Relaxed structures: P3121 BaZnO2(0001) on Pmn21 Cu3AsS4(110)

2 cells of BaZnO2(0001) on 1 of Cu3AsS4(110), with [11-20] along [001]; the film is strained by +4.2% and −4.2% in the plane and +0.2% along its normal. The learned potential PET-MAD placed the film on the substrate, for up to three pairs of terminations. DFT then relaxed up to 6 Å on each side of the interface, with the rest of the substrate held and the rest of the film rigid, and the same atoms of each slab alone.

The interface (10 As, 18 Ba, 30 Cu, 36 O, 40 S and 18 Zn atoms), relaxed in r2SCAN+rVV10:
152
Lattice="6.1074 0 0 0 9.7234 0 0 0 57.6" pbc="T T F"
S 3.785 2.035 6.768
S 0.773 4.373 7.241
Cu 5.856 2.414 7.429
Cu 2.853 3.802 7.729
S 3.757 8.398 7.902
S 0.78 0.653 8.271
As 3.045 0.705 8.37
Cu 5.821 8.487 8.611
As 0.02 4.949 9.232
S 3.888 5.043 9.209
Cu 3.115 7.124 9.643
S 0.856 6.981 9.689
Cu 6.067 1.437 10.27
S 3.796 1.427 10.385
Cu 3.044 3.56 10.747
S 0.765 3.526 10.784
S 3.849 7.721 11.68
Cu 6.103 7.721 11.67
S 0.753 0.115 11.99
Cu 3.01 0.062 12.023
S 3.807 4.242 12.835
Cu 6.064 4.267 12.778
S 0.817 6.306 13.249
As 3.055 6.324 13.228
As 0.002 0.792 13.998
S 3.871 0.81 13.977
Cu 3.01 2.849 14.448
S 0.753 2.874 14.391
S 3.807 7.001 15.236
Cu 6.064 7.054 15.203
S 0.779 9.144 15.574
Cu 3.048 9.139 15.579
S 3.833 3.506 16.467
Cu 6.101 3.51 16.462
S 0.753 5.648 16.805
Cu 3.01 5.596 16.838
S 3.807 0.052 17.65
Cu 6.064 0.077 17.593
As 3.055 2.134 18.043
S 0.817 2.116 18.064
As 0.002 6.326 18.813
S 3.871 6.344 18.792
S 0.753 8.408 19.206
Cu 3.01 8.383 19.263
Cu 6.064 2.864 20.018
S 3.807 2.811 20.051
Cu 3.048 4.95 20.394
S 0.779 4.954 20.389
S 3.833 9.039 21.282
Cu 6.101 9.043 21.277
S 0.753 1.459 21.62
Cu 3.01 1.406 21.653
Cu 6.064 5.611 22.408
S 3.807 5.585 22.465
S 0.817 7.65 22.879
As 3.055 7.667 22.858
As 0.002 2.136 23.628
S 3.871 2.154 23.607
S 0.753 4.218 24.021
Cu 3.01 4.193 24.078
Cu 6.072 8.413 24.82
S 3.82 8.346 24.872
S 0.797 0.77 25.201
Cu 3.062 0.75 25.207
Cu 6.055 4.821 26.081
S 3.793 4.915 26.098
S 0.754 6.949 26.365
Cu 3.003 7.023 26.561
Cu 0.085 1.527 27.214
S 3.933 1.509 27.194
As 3.009 3.565 27.697
S 0.771 3.586 27.807
Cu 2.898 9.497 27.981
As 0 7.642 28.355
S 3.861 7.637 28.581
S 0.842 9.693 28.706
S 3.759 4.217 29.668
Cu 0.002 4.358 29.835
S 0.642 6.502 30.142
Cu 2.87 6.176 30.317
Ba 4.781 1.189 30.65
O 0.206 3.041 31.272
O 3.564 6.807 31.96
Zn 5.243 7.615 31.954
Zn 1.86 2.869 32.09
O 3.068 1.462 32.497
O 5.444 9.399 32.699
Ba 2.062 8.639 32.918
Ba 4.893 4.426 33.056
O 0.29 6.623 33.086
O 2.36 4.079 33.491
Zn 4.478 0.94 33.889
Zn 1.571 5.659 34.146
O 5.408 2.272 34.891
O 2.526 7.031 35.081
Ba 5.085 7.47 35.232
O 3.287 0.139 35.326
Ba 1.931 2.401 35.324
O 0.107 5.153 35.536
Zn 5.274 3.711 36.3
Zn 2.28 8.541 36.319
O 3.567 3.609 37.147
O 0.513 8.47 37.147
Ba 4.958 0.852 37.452
Ba 1.904 5.714 37.452
O 0.514 2.96 37.749
O 3.568 7.822 37.749
Zn 2.261 2.869 38.562
Zn 5.315 7.73 38.562
O 3.24 1.48 39.433
O 0.186 6.342 39.433
Ba 5.07 4.042 39.691
Ba 2.017 8.904 39.691
O 2.456 4.309 39.938
O 5.509 9.171 39.938
Zn 4.558 0.851 40.806
Zn 1.505 5.713 40.806
O 5.513 2.256 41.668
O 2.459 7.118 41.668
Ba 2.015 2.523 41.919
Ba 5.069 7.384 41.919
O 3.242 0.224 42.185
O 0.189 5.085 42.185
Zn 5.314 3.695 43.049
Zn 2.261 8.556 43.049
O 3.567 3.609 43.86
O 0.513 8.47 43.86
Ba 4.958 0.852 44.164
Ba 1.904 5.714 44.164
O 0.514 2.96 44.462
O 3.568 7.822 44.462
Zn 2.261 2.869 45.275
Zn 5.315 7.73 45.275
O 3.211 1.451 46.102
O 0.196 6.375 46.194
Ba 5.03 4.112 46.29
Ba 2.012 8.884 46.371
O 2.404 4.319 46.617
O 5.485 9.199 46.651
Zn 4.525 0.886 47.548
Zn 1.51 5.709 47.576
O 5.445 2.397 48.24
O 2.497 7.079 48.451
Ba 1.955 2.548 48.622
Ba 5.05 7.511 48.673
O 3.126 0.181 48.772
O 0.221 5.025 49.001
Zn 4.909 3.804 49.426
Zn 1.977 8.766 49.581
O 3.305 4.119 50.191
O 0.627 8.065 50.52
Ba 1.674 5.816 50.869

The strained slab of P3121 BaZnO2(0001) alone (18 Ba, 36 O and 18 Zn atoms), relaxed in r2SCAN+rVV10:
72
Lattice="6.1074 0 0 0 9.7234 0 0 0 33.6" pbc="T T F"
Ba 4.753 0.757 6.725
O 3.686 8.227 7.074
O 0.245 2.469 7.415
Zn 5.036 7.537 8.026
Zn 1.862 2.757 8.175
O 3.28 1.54 8.58
O 0.062 6.386 8.845
Ba 2.006 8.798 8.936
Ba 5.003 4.03 8.986
O 5.542 9.211 9.154
O 2.38 4.159 9.382
Zn 4.564 0.88 10.027
Zn 1.472 5.688 10.056
O 2.445 7.108 10.932
O 5.447 2.286 10.983
Ba 5.082 7.435 11.245
Ba 1.974 2.477 11.341
O 3.247 0.212 11.413
O 0.169 5.145 11.521
Zn 5.296 3.743 12.331
Zn 2.263 8.556 12.307
O 3.572 3.623 13.153
O 0.519 8.485 13.153
Ba 4.963 0.867 13.457
Ba 1.91 5.729 13.457
O 0.52 2.975 13.755
O 3.573 7.836 13.755
Zn 2.266 2.883 14.568
Zn 5.32 7.745 14.568
O 3.245 1.495 15.438
O 0.192 6.357 15.438
Ba 5.076 4.056 15.697
Ba 2.022 8.918 15.697
O 2.461 4.324 15.944
O 5.515 9.186 15.944
Zn 4.564 0.866 16.811
Zn 1.51 5.728 16.811
O 5.518 2.271 17.674
O 2.464 7.133 17.674
Ba 2.02 2.537 17.925
Ba 5.074 7.399 17.925
O 3.248 0.238 18.191
O 0.194 5.1 18.191
Zn 5.32 3.709 19.055
Zn 2.266 8.571 19.055
O 3.572 3.623 19.866
O 0.519 8.485 19.866
Ba 4.963 0.867 20.17
Ba 1.91 5.729 20.17
O 0.52 2.975 20.468
O 3.573 7.836 20.468
Zn 2.266 2.883 21.28
Zn 5.32 7.745 21.28
O 3.216 1.466 22.108
O 0.202 6.389 22.199
Ba 5.035 4.127 22.296
Ba 2.018 8.899 22.376
O 2.409 4.333 22.622
O 5.49 9.213 22.656
Zn 4.53 0.9 23.553
Zn 1.515 5.724 23.581
O 5.45 2.411 24.246
O 2.502 7.094 24.457
Ba 1.96 2.563 24.628
Ba 5.056 7.525 24.678
O 3.131 0.196 24.778
O 0.226 5.04 25.007
Zn 4.914 3.819 25.431
Zn 1.982 8.78 25.587
O 3.311 4.134 26.197
O 0.632 8.079 26.525
Ba 1.68 5.83 26.875

The interface (10 As, 18 Ba, 30 Cu, 36 O, 40 S and 18 Zn atoms), relaxed in r2SCAN+rVV10:
152
Lattice="6.1074 0 0 0 9.7234 0 0 0 57.6" pbc="T T F"
S 3.785 2.035 7.058
S 0.773 4.373 7.531
Cu 5.856 2.414 7.719
Cu 2.853 3.802 8.019
S 3.757 8.398 8.193
S 0.78 0.653 8.561
As 3.045 0.705 8.66
Cu 5.821 8.487 8.901
As 0.02 4.949 9.522
S 3.888 5.043 9.499
Cu 3.115 7.124 9.933
S 0.856 6.981 9.98
Cu 6.067 1.437 10.56
S 3.796 1.427 10.675
Cu 3.044 3.56 11.037
S 0.765 3.526 11.074
S 3.849 7.721 11.971
Cu 6.103 7.721 11.96
S 0.753 0.115 12.28
Cu 3.01 0.062 12.313
S 3.807 4.242 13.125
Cu 6.064 4.267 13.069
S 0.817 6.306 13.539
As 3.055 6.324 13.518
As 0.002 0.792 14.288
S 3.871 0.81 14.268
Cu 3.01 2.849 14.738
S 0.753 2.874 14.682
S 3.807 7.001 15.526
Cu 6.064 7.054 15.493
S 0.779 9.144 15.865
Cu 3.048 9.139 15.87
S 3.833 3.506 16.757
Cu 6.101 3.51 16.752
S 0.753 5.648 17.095
Cu 3.01 5.596 17.128
S 3.807 0.052 17.94
Cu 6.064 0.077 17.884
As 3.055 2.134 18.334
S 0.817 2.116 18.354
As 0.002 6.326 19.103
S 3.871 6.344 19.083
S 0.753 8.408 19.497
Cu 3.01 8.383 19.553
S 3.807 2.811 20.341
Cu 6.064 2.864 20.308
Cu 3.048 4.95 20.685
S 0.779 4.954 20.68
S 3.833 9.039 21.572
Cu 6.101 9.043 21.567
Cu 3.01 1.406 21.943
S 0.753 1.459 21.91
Cu 6.064 5.611 22.699
S 3.807 5.585 22.755
As 3.055 7.667 23.149
S 0.817 7.65 23.169
As 0.002 2.136 23.918
S 3.871 2.154 23.898
S 0.753 4.218 24.312
Cu 3.01 4.193 24.368
Cu 6.061 8.379 25.12
S 3.807 8.333 25.167
Cu 3.028 0.721 25.445
S 0.776 0.746 25.498
S 3.815 5.006 26.317
Cu 6.085 4.883 26.384
S 0.741 7 26.744
Cu 2.988 7.06 26.923
S 3.866 1.44 27.446
Cu 0.016 1.303 27.628
As 3.102 3.531 27.815
S 0.847 3.387 27.874
As 6.04 7.679 28.762
S 3.811 8.001 28.805
S 0.849 9.615 29.201
Cu 3.566 0.633 29.404
Cu 5.991 4.543 29.441
S 3.816 4.304 29.75
Cu 3.055 6.519 30.328
S 0.834 6.271 30.485
O 3.486 0.999 31.209
Zn 1.824 0.231 31.606
Zn 5.2 5.372 31.775
O 3.894 6.686 32.119
O 0.767 1.591 32.428
Ba 2.307 3.583 32.531
Ba 5.015 9.121 32.465
O 1.49 8.567 32.883
O 4.896 4.01 32.995
Zn 2.538 7.115 33.529
Zn 5.644 2.373 33.678
O 1.728 5.624 34.396
O 4.608 1.026 34.586
Ba 2.021 0.56 34.824
Ba 5.209 5.644 34.957
O 3.847 7.845 34.985
O 0.887 2.857 35.114
Zn 1.863 4.286 35.856
Zn 4.846 9.227 35.873
O 3.552 4.424 36.723
O 0.499 9.285 36.723
Ba 5.215 2.318 37.027
Ba 2.161 7.18 37.027
O 3.551 0.211 37.325
O 0.498 5.072 37.325
Zn 1.805 0.302 38.138
Zn 4.858 5.164 38.138
O 0.826 1.69 39.009
O 3.879 6.552 39.009
Ba 2.049 3.99 39.267
Ba 5.103 8.852 39.267
O 4.664 3.723 39.514
O 1.61 8.585 39.514
Zn 5.615 2.319 40.382
Zn 2.561 7.181 40.382
O 4.66 0.914 41.244
O 1.607 5.776 41.244
Ba 2.051 0.648 41.495
Ba 5.104 5.51 41.495
O 0.823 2.947 41.761
O 3.877 7.809 41.761
Zn 1.805 4.338 42.625
Zn 4.859 9.199 42.625
O 3.552 4.424 43.436
O 0.499 9.285 43.436
Ba 5.215 2.318 43.74
Ba 2.161 7.18 43.74
O 3.551 0.211 44.038
O 0.498 5.072 44.038
Zn 1.805 0.302 44.85
Zn 4.858 5.164 44.85
O 0.854 1.707 45.693
O 3.884 6.528 45.794
Ba 5.172 8.762 45.836
Ba 2.024 4.017 46.018
O 4.636 3.652 46.133
O 1.685 8.594 46.237
Zn 5.514 2.218 47.04
Zn 2.594 7.205 47.182
O 4.67 0.666 47.782
O 1.603 5.801 48.026
Ba 2.094 0.754 48.172
Ba 5.004 5.287 48.283
O 0.629 2.908 48.394
O 3.717 7.758 48.805
Zn 5.083 8.996 49.079
Zn 1.796 4.2 49.328
O 3.525 3.503 49.498
O 0.536 9.267 49.991
Ba 1.695 7.085 50.409
Ba 5.46 2.558 50.553
O 0.461 4.854 50.569

The strained slab of P3121 BaZnO2(0001) alone (18 Ba, 36 O and 18 Zn atoms), relaxed in r2SCAN+rVV10:
72
Lattice="6.1074 0 0 0 9.7234 0 0 0 32" pbc="T T F"
O 3.261 6.964 6.59
O 6.062 1.616 6.663
Zn 1.475 0.554 6.801
Zn 4.1 5.475 6.823
O 2.974 1.587 7.189
Ba 4.721 9.076 7.288
Ba 1.394 3.686 7.386
O 4.873 4.153 7.661
O 1.157 8.72 7.834
Zn 4.689 2.222 7.939
Zn 2.29 7.274 8.36
O 1.642 5.765 9.301
O 4.67 1.051 9.483
O 3.836 7.862 9.683
Ba 2.015 0.745 9.782
O 0.859 2.99 9.816
Ba 5.183 5.618 9.846
Zn 1.872 4.298 10.662
Zn 4.852 9.209 10.653
O 3.539 4.418 11.546
O 0.485 9.28 11.546
Ba 5.201 2.313 11.85
Ba 2.148 7.175 11.85
O 3.538 0.205 12.148
O 0.484 5.067 12.148
Zn 1.791 0.297 12.96
Zn 4.845 5.158 12.96
O 0.812 1.685 13.831
O 3.866 6.546 13.831
Ba 2.035 3.985 14.09
Ba 5.089 8.847 14.09
O 4.65 3.717 14.337
O 1.597 8.579 14.337
Zn 5.601 2.314 15.204
Zn 2.547 7.175 15.204
O 4.647 0.909 16.067
O 1.593 5.771 16.067
Ba 2.037 0.643 16.318
Ba 5.091 5.504 16.318
O 0.81 2.942 16.584
O 3.863 7.803 16.584
Zn 1.791 4.332 17.448
Zn 4.845 9.194 17.448
O 3.539 4.418 18.258
O 0.485 9.28 18.258
Ba 5.201 2.313 18.563
Ba 2.148 7.175 18.563
O 3.538 0.205 18.86
O 0.484 5.067 18.86
Zn 1.791 0.297 19.673
Zn 4.845 5.158 19.673
O 0.84 1.702 20.515
O 3.87 6.523 20.616
Ba 5.158 8.756 20.658
Ba 2.011 4.011 20.841
O 4.623 3.646 20.956
O 1.672 8.588 21.059
Zn 5.5 2.212 21.863
Zn 2.58 7.199 22.005
O 4.656 0.66 22.605
O 1.59 5.795 22.849
Ba 2.08 0.749 22.994
Ba 4.99 5.281 23.105
O 0.615 2.903 23.217
O 3.704 7.753 23.628
Zn 5.07 8.991 23.901
Zn 1.782 4.195 24.15
O 3.511 3.497 24.321
O 0.522 9.261 24.813
Ba 1.682 7.079 25.232
Ba 5.446 2.553 25.376
O 0.448 4.849 25.392

The interface (10 As, 18 Ba, 30 Cu, 36 O, 40 S and 18 Zn atoms), relaxed in r2SCAN+rVV10:
152
Lattice="6.1074 0 0 0 9.7234 0 0 0 57.6" pbc="T T F"
S 3.785 2.035 7.18
S 0.773 4.373 7.653
Cu 5.856 2.414 7.84
Cu 2.853 3.802 8.141
S 3.757 8.398 8.314
S 0.78 0.653 8.683
As 3.045 0.705 8.782
Cu 5.821 8.487 9.023
As 0.02 4.949 9.643
S 3.888 5.043 9.621
S 0.856 6.981 10.101
Cu 3.115 7.124 10.055
Cu 6.067 1.437 10.682
S 3.796 1.427 10.797
S 0.765 3.526 11.196
Cu 3.044 3.56 11.159
S 3.849 7.721 12.092
Cu 6.103 7.721 12.082
S 0.753 0.115 12.402
Cu 3.01 0.062 12.435
S 3.807 4.242 13.247
Cu 6.064 4.267 13.19
As 3.055 6.324 13.64
S 0.817 6.306 13.66
As 0.002 0.792 14.41
S 3.871 0.81 14.389
S 0.753 2.874 14.803
Cu 3.01 2.849 14.86
S 3.807 7.001 15.648
Cu 6.064 7.054 15.615
S 0.779 9.144 15.986
Cu 3.048 9.139 15.991
S 3.833 3.506 16.878
Cu 6.101 3.51 16.874
S 0.753 5.648 17.217
Cu 3.01 5.596 17.25
Cu 6.064 0.077 18.005
S 3.807 0.052 18.062
S 0.817 2.116 18.476
As 3.055 2.134 18.455
As 0.002 6.326 19.225
S 3.871 6.344 19.204
S 0.753 8.408 19.618
Cu 3.01 8.383 19.675
Cu 6.064 2.864 20.43
S 3.807 2.811 20.463
Cu 3.048 4.95 20.806
S 0.779 4.954 20.801
S 3.833 9.039 21.694
Cu 6.101 9.043 21.689
S 0.753 1.459 22.032
Cu 3.01 1.406 22.065
Cu 6.064 5.611 22.82
S 3.807 5.585 22.877
S 0.817 7.65 23.291
As 3.055 7.667 23.27
As 0.002 2.136 24.04
S 3.871 2.154 24.019
S 0.753 4.218 24.433
Cu 3.01 4.193 24.49
Cu 6.056 8.419 25.218
S 3.805 8.363 25.283
S 0.783 0.769 25.618
Cu 3.06 0.774 25.655
Cu 6.091 4.846 26.513
S 3.826 4.961 26.457
S 0.752 6.982 26.779
Cu 3.003 7.039 26.978
Cu 6.01 1.32 27.65
S 3.761 1.373 27.761
S 0.863 3.359 28.022
As 3.121 3.508 28.001
As 6.062 7.751 28.732
S 3.783 7.912 28.921
S 0.755 9.701 29.252
Cu 5.928 4.694 29.361
Cu 3.001 0.37 29.683
S 3.876 4.264 29.948
Cu 3.006 6.311 30.384
S 0.741 6.413 30.379
O 3.053 0.817 31.545
Ba 1.534 2.951 31.684
Ba 4.861 8.646 31.925
O 3.23 6.635 32.346
O 6.088 1.35 32.506
Zn 4.302 1.618 32.911
Zn 1.527 6.438 33.077
O 3.225 2.914 33.733
O 0.259 7.62 33.826
Ba 4.54 5.168 34.025
Ba 1.571 0.204 34.1
O 1.035 4.859 34.092
O 4.136 0.054 34.357
Zn 1.925 3.464 35.093
Zn 5.042 8.332 35.193
O 1.025 2.069 36.035
O 4.077 6.897 36.012
Ba 4.519 1.81 36.26
Ba 1.458 6.594 36.312
O 3.245 4.108 36.492
O 0.28 8.875 36.573
Zn 1.197 0.607 37.391
Zn 4.251 5.468 37.391
O 2.945 0.693 38.202
O 5.999 5.554 38.202
Ba 1.554 3.449 38.506
Ba 4.607 8.311 38.506
O 5.997 1.341 38.804
O 2.944 6.203 38.804
Zn 4.251 1.433 39.617
Zn 1.197 6.294 39.617
O 3.272 2.821 40.488
O 0.218 7.682 40.488
Ba 1.441 0.259 40.746
Ba 4.495 5.121 40.746
O 1.002 4.854 40.993
O 4.056 9.715 40.993
Zn 1.953 3.45 41.861
Zn 5.007 8.312 41.861
O 0.999 2.045 42.723
O 4.053 6.907 42.723
Ba 4.497 1.779 42.974
Ba 1.443 6.64 42.974
O 3.269 4.078 43.24
O 0.216 8.939 43.24
Zn 1.197 0.607 44.104
Zn 4.251 5.468 44.104
O 2.945 0.693 44.915
O 5.999 5.554 44.915
Ba 1.554 3.449 45.219
Ba 4.607 8.311 45.219
O 5.997 1.341 45.517
O 2.944 6.203 45.517
Zn 4.325 1.454 46.398
Zn 1.205 6.272 46.413
Ba 1.535 0.14 47.232
O 3.333 2.775 47.243
Ba 4.481 5.006 47.288
O 0.19 7.617 47.385
O 1.025 4.696 47.567
O 4.103 9.705 47.744
Zn 4.754 8.208 48.703
Zn 1.048 3.552 49.134
O 3.602 6.773 49.213
O 1.206 1.621 49.416
Ba 3.852 2.083 49.684
Ba 1.072 6.412 49.781
O 5.442 4.184 49.879
Zn 0.44 0.285 50.24
Zn 3.943 5.225 50.25
O 2.43 4.147 50.39
O 5.721 8.509 50.458

The strained slab of P3121 BaZnO2(0001) alone (18 Ba, 36 O and 18 Zn atoms), relaxed in r2SCAN+rVV10:
72
Lattice="6.1074 0 0 0 9.7234 0 0 0 32" pbc="T T F"
O 2.905 0.911 6.606
Ba 1.802 3.244 6.657
Ba 4.135 8.422 6.785
O 2.971 6.199 7.155
O 5.976 2.281 7.691
Zn 4.245 1.585 7.847
Zn 1.414 6.506 8.068
O 0.053 7.746 8.374
O 3.072 2.859 8.793
Ba 1.327 0.478 8.895
Ba 4.53 5.013 9.013
O 4.039 9.693 9.146
O 1.011 5.105 9.361
Zn 5.028 8.29 10.004
Zn 1.833 3.55 10.132
O 4.114 6.886 10.921
O 0.958 2.111 11.034
Ba 4.452 1.753 11.156
Ba 1.489 6.714 11.337
O 0.213 8.956 11.394
O 3.279 4.066 11.482
Zn 1.187 0.607 12.325
Zn 4.241 5.469 12.325
O 2.934 0.693 13.135
O 5.988 5.555 13.135
Ba 1.543 3.449 13.44
Ba 4.597 8.311 13.44
O 5.987 1.342 13.737
O 2.933 6.203 13.737
Zn 4.241 1.433 14.55
Zn 1.187 6.295 14.55
O 3.262 2.821 15.421
O 0.208 7.683 15.421
Ba 1.431 0.26 15.68
Ba 4.485 5.121 15.68
O 0.992 4.854 15.927
O 4.046 9.716 15.927
Zn 1.943 3.45 16.794
Zn 4.997 8.312 16.794
O 0.989 2.045 17.656
O 4.043 6.907 17.656
Ba 4.487 1.779 17.907
Ba 1.433 6.641 17.907
O 3.259 4.078 18.173
O 0.205 8.94 18.173
Zn 1.187 0.607 19.037
Zn 4.241 5.469 19.037
O 2.934 0.693 19.848
O 5.988 5.555 19.848
Ba 1.543 3.449 20.152
Ba 4.597 8.311 20.152
O 5.987 1.342 20.45
O 2.933 6.203 20.45
Zn 4.314 1.454 21.331
Zn 1.195 6.272 21.346
Ba 1.524 0.141 22.165
O 3.323 2.776 22.176
Ba 4.471 5.006 22.221
O 0.179 7.617 22.318
O 1.014 4.696 22.501
O 4.093 9.705 22.678
Zn 4.744 8.209 23.636
Zn 1.038 3.553 24.068
O 3.592 6.773 24.146
O 1.196 1.621 24.35
Ba 3.842 2.083 24.618
Ba 1.062 6.412 24.714
O 5.432 4.184 24.813
Zn 0.43 0.285 25.173
Zn 3.932 5.225 25.183
O 2.42 4.148 25.323
O 5.71 8.51 25.392
